Relaxed structures: Pnma PtSi(100) on C2/m SrBi2O4(100)

5 cells of PtSi(100) on 4 of SrBi2O4(100), with [001] along [001]; the film is strained by +1.8% and −3.8% in the plane and +1.6% along its normal. The learned potential PET-MAD placed the film on the substrate, for up to three pairs of terminations. DFT then relaxed up to 6 Å on each side of the interface, with the rest of the substrate held and the rest of the film rigid, and the same atoms of each slab alone.

The interface (32 Bi, 64 O, 50 Pt, 50 Si and 16 Sr atoms), relaxed in r2SCAN+rVV10:
212
Lattice="0 6.0357 0 -17.3496 0 0 0 0 46.08" pbc="T T F"
Bi -15.18 3.102 7.12
Bi -10.843 3.102 7.12
Bi -6.505 3.102 7.12
Bi -2.168 3.102 7.12
O -17.346 3.734 7.418
O -13.009 3.734 7.418
O -8.671 3.734 7.418
O -4.334 3.734 7.418
O -15.179 5.21 7.465
O -10.841 5.21 7.465
O -6.504 5.21 7.465
O -2.167 5.21 7.465
Bi -13.013 5.894 7.546
Bi -8.675 5.894 7.546
Bi -4.338 5.894 7.546
Bi -0.001 5.894 7.546
O -15.178 2.382 9.015
O -10.841 2.382 9.015
O -6.504 2.382 9.015
O -2.166 2.382 9.015
O -13.011 5.843 9.559
O -8.674 5.843 9.559
O -4.337 5.843 9.559
O 0.001 5.843 9.559
Sr -13.011 3.428 10.179
Sr -8.674 3.428 10.179
Sr -4.336 3.428 10.179
Sr 0.001 3.428 10.179
Sr -15.18 0.557 10.701
Sr -10.842 0.557 10.701
Sr -6.505 0.557 10.701
Sr -2.167 0.557 10.701
O -15.181 4.189 11.329
O -10.844 4.189 11.329
O -6.506 4.189 11.329
O -2.169 4.189 11.329
O -13.012 1.597 11.868
O -8.675 1.597 11.868
O -4.337 1.597 11.868
O 0 1.597 11.868
Bi -15.181 4.112 13.343
Bi -10.844 4.112 13.343
Bi -6.506 4.112 13.343
Bi -2.169 4.112 13.343
O -15.181 0.244 13.496
O -10.844 0.244 13.496
O -6.506 0.244 13.496
O -2.169 0.244 13.496
O -13.012 4.797 13.49
O -8.675 4.797 13.49
O -4.337 4.797 13.49
O 0 4.797 13.49
Bi -13.012 0.891 13.783
Bi -8.675 0.891 13.783
Bi -4.337 0.891 13.783
Bi 0 0.891 13.783
Bi -13.012 3.786 16.671
Bi -8.675 3.786 16.671
Bi -4.337 3.786 16.671
Bi 0 3.786 16.671
O -15.181 4.433 16.958
O -10.844 4.433 16.958
O -6.506 4.433 16.958
O -2.169 4.433 16.958
O -13.012 5.916 16.964
O -8.675 5.916 16.964
O -4.337 5.916 16.964
O 0 5.916 16.964
Bi -15.181 0.565 17.11
Bi -10.844 0.565 17.11
Bi -6.506 0.565 17.11
Bi -2.169 0.565 17.11
O -13.012 3.08 18.585
O -8.675 3.08 18.585
O -4.337 3.08 18.585
O 0 3.08 18.585
O -15.179 0.532 19.135
O -10.865 0.529 19.117
O -2.141 0.498 19.122
O -6.513 0.586 19.145
Sr -6.521 4.173 19.63
Sr -10.856 4.102 19.678
Sr -2.179 4.07 19.731
Sr -15.157 4.162 19.777
Sr -4.251 1.196 20.293
Sr -12.989 1.286 20.346
Sr -8.782 1.254 20.285
Sr -0.007 1.257 20.326
O -4.294 4.819 20.748
O -8.745 4.936 20.726
O -12.889 4.907 20.847
O -0.088 4.871 20.847
O -10.755 2.359 21.521
O -2.299 2.226 21.606
O -15.132 2.495 21.65
O -6.653 3.456 22.043
O -5.246 0.676 22.554
O -15.159 5.499 22.607
Bi -8.542 4.529 22.713
Bi -4.792 4.598 22.721
O -8.588 0.816 22.859
O -12.865 0.877 22.941
O -0.084 0.873 22.934
Bi -17.171 4.742 22.865
Bi -13.075 4.742 22.878
Bi -15.086 1.495 23.474
Bi -10.776 1.625 23.503
Bi -1.97 1.719 23.605
Bi -6.733 1.559 23.804
O -10.723 5.359 23.947
O -2.634 5.562 23.898
O -6.793 5.296 24.142
Si -3.039 5.229 25.489
Si -10.37 5.099 25.561
Si -6.728 4.933 25.751
Si -17.122 5.046 25.824
Si -13.691 5.04 25.8
Pt -4.762 3.789 26.421
Pt -8.613 3.728 26.528
Pt -15.401 3.624 26.643
Pt -1.589 3.715 26.605
Pt -10.233 1.208 26.718
Pt -3.22 1.255 26.732
Pt -11.914 3.679 26.652
Pt -17.109 1.234 26.772
Pt -13.702 1.222 26.771
Pt -6.72 1.196 26.789
Si -8.502 5.938 27.539
Si -4.935 5.938 27.518
Si -11.944 5.943 27.621
Si -1.525 5.966 27.63
Si -15.406 5.916 27.659
Si -6.744 3.016 28.345
Si -17.158 2.998 28.409
Si -13.691 2.983 28.428
Si -10.226 2.977 28.443
Si -3.265 3.008 28.44
Pt -8.476 4.397 29.445
Pt -5.028 4.4 29.417
Pt -15.428 4.399 29.532
Pt -11.956 4.396 29.517
Pt -1.535 4.404 29.505
Pt -17.163 0.703 29.602
Pt -13.692 0.698 29.604
Pt -10.218 0.714 29.593
Pt -6.757 0.721 29.607
Pt -3.289 0.715 29.591
Si -15.426 2.091 30.483
Si -11.951 2.092 30.478
Si -8.474 2.109 30.461
Si -5.029 2.115 30.455
Si -1.551 2.098 30.475
Si -17.155 5.067 31.319
Si -13.685 5.067 31.319
Si -10.216 5.067 31.319
Si -6.746 5.067 31.319
Si -3.276 5.067 31.319
Pt -15.421 3.683 32.299
Pt -11.951 3.683 32.299
Pt -8.481 3.683 32.299
Pt -5.011 3.683 32.299
Pt -1.541 3.683 32.299
Pt -17.155 1.338 32.365
Pt -13.685 1.338 32.365
Pt -10.215 1.338 32.365
Pt -6.745 1.338 32.365
Pt -3.275 1.338 32.365
Si -15.42 5.989 33.347
Si -11.95 5.989 33.347
Si -8.48 5.989 33.347
Si -5.01 5.989 33.347
Si -1.54 5.989 33.347
Si -17.16 2.926 34.208
Si -13.69 2.926 34.208
Si -10.22 2.926 34.208
Si -6.751 2.926 34.208
Si -3.281 2.926 34.208
Pt -15.426 4.331 35.098
Pt -11.956 4.331 35.098
Pt -8.487 4.331 35.098
Pt -5.016 4.331 35.098
Pt -1.547 4.331 35.098
Pt -17.161 0.638 35.188
Pt -13.691 0.638 35.188
Pt -10.221 0.638 35.188
Pt -6.751 0.638 35.188
Pt -3.281 0.638 35.188
Si -15.423 2.038 36.277
Si -11.953 2.038 36.277
Si -8.483 2.038 36.277
Si -5.013 2.038 36.277
Si -1.544 2.038 36.277
Si -17.16 5.102 37.073
Si -13.691 5.102 37.073
Si -10.221 5.102 37.073
Si -6.751 5.102 37.073
Si -3.281 5.102 37.073
Pt -15.426 3.786 37.951
Pt -11.956 3.786 37.951
Pt -8.487 3.786 37.951
Pt -5.017 3.786 37.951
Pt -1.547 3.786 37.951
Pt -17.162 1.32 38.071
Pt -13.692 1.32 38.071
Pt -10.222 1.32 38.071
Pt -6.752 1.32 38.071
Pt -3.282 1.32 38.071
Si -15.427 5.988 38.938
Si -11.957 5.988 38.938
Si -8.487 5.988 38.938
Si -5.017 5.988 38.938
Si -1.547 5.988 38.938

The strained slab of Pnma PtSi(100) alone (50 Pt and 50 Si atoms), relaxed in r2SCAN+rVV10:
100
Lattice="0 6.0357 0 -17.3496 0 0 0 0 26.88" pbc="T T F"
Si -17.162 5.158 6.811
Si -13.692 5.158 6.811
Si -10.222 5.158 6.811
Si -6.752 5.158 6.811
Si -3.282 5.158 6.811
Pt -15.427 3.777 7.692
Pt -11.957 3.777 7.692
Pt -8.487 3.777 7.692
Pt -5.017 3.777 7.692
Pt -1.547 3.777 7.692
Pt -17.162 1.296 7.855
Pt -13.692 1.296 7.855
Pt -10.222 1.296 7.855
Pt -6.753 1.296 7.855
Pt -3.283 1.296 7.855
Si -15.427 6.014 8.713
Si -11.957 6.014 8.713
Si -8.487 6.014 8.713
Si -5.017 6.014 8.713
Si -1.547 6.014 8.713
Si -17.162 3.078 9.49
Si -13.692 3.078 9.49
Si -10.222 3.078 9.49
Si -6.752 3.078 9.49
Si -3.282 3.078 9.49
Pt -15.427 4.478 10.598
Pt -11.957 4.478 10.598
Pt -8.487 4.478 10.598
Pt -5.017 4.478 10.598
Pt -1.547 4.478 10.598
Pt -17.162 0.772 10.69
Pt -13.692 0.772 10.69
Pt -10.222 0.772 10.69
Pt -6.752 0.772 10.69
Pt -3.282 0.772 10.69
Si -15.427 2.175 11.565
Si -11.957 2.175 11.565
Si -8.487 2.175 11.565
Si -5.017 2.175 11.565
Si -1.547 2.175 11.565
Si -17.16 5.136 12.423
Si -13.69 5.136 12.423
Si -10.22 5.136 12.423
Si -6.75 5.136 12.423
Si -3.28 5.136 12.423
Pt -15.425 3.751 13.403
Pt -11.955 3.751 13.403
Pt -8.485 3.751 13.403
Pt -5.016 3.751 13.403
Pt -1.546 3.751 13.403
Pt -17.159 1.407 13.469
Pt -13.69 1.407 13.469
Pt -10.22 1.407 13.469
Pt -6.75 1.407 13.469
Pt -3.28 1.407 13.469
Si -15.425 0.022 14.451
Si -11.955 0.022 14.451
Si -8.485 0.022 14.451
Si -5.015 0.022 14.451
Si -1.545 0.022 14.451
Si -17.165 2.995 15.312
Si -13.695 2.995 15.312
Si -10.225 2.995 15.312
Si -6.755 2.995 15.312
Si -3.285 2.995 15.312
Pt -15.431 4.4 16.202
Pt -11.961 4.4 16.202
Pt -8.491 4.4 16.202
Pt -5.021 4.4 16.202
Pt -1.551 4.4 16.202
Pt -17.165 0.707 16.292
Pt -13.695 0.707 16.292
Pt -10.226 0.707 16.292
Pt -6.756 0.707 16.292
Pt -3.286 0.707 16.292
Si -15.428 2.107 17.381
Si -11.958 2.107 17.381
Si -8.488 2.107 17.381
Si -5.018 2.107 17.381
Si -1.548 2.107 17.381
Si -17.165 5.171 18.177
Si -13.695 5.171 18.177
Si -10.225 5.171 18.177
Si -6.755 5.171 18.177
Si -3.285 5.171 18.177
Pt -15.431 3.854 19.055
Pt -11.961 3.854 19.055
Pt -8.491 3.854 19.055
Pt -5.021 3.854 19.055
Pt -1.551 3.854 19.055
Pt -17.167 1.389 19.175
Pt -13.697 1.389 19.175
Pt -10.227 1.389 19.175
Pt -6.757 1.389 19.175
Pt -3.287 1.389 19.175
Si -15.431 0.021 20.042
Si -11.962 0.021 20.042
Si -8.492 0.021 20.042
Si -5.022 0.021 20.042
Si -1.552 0.021 20.042
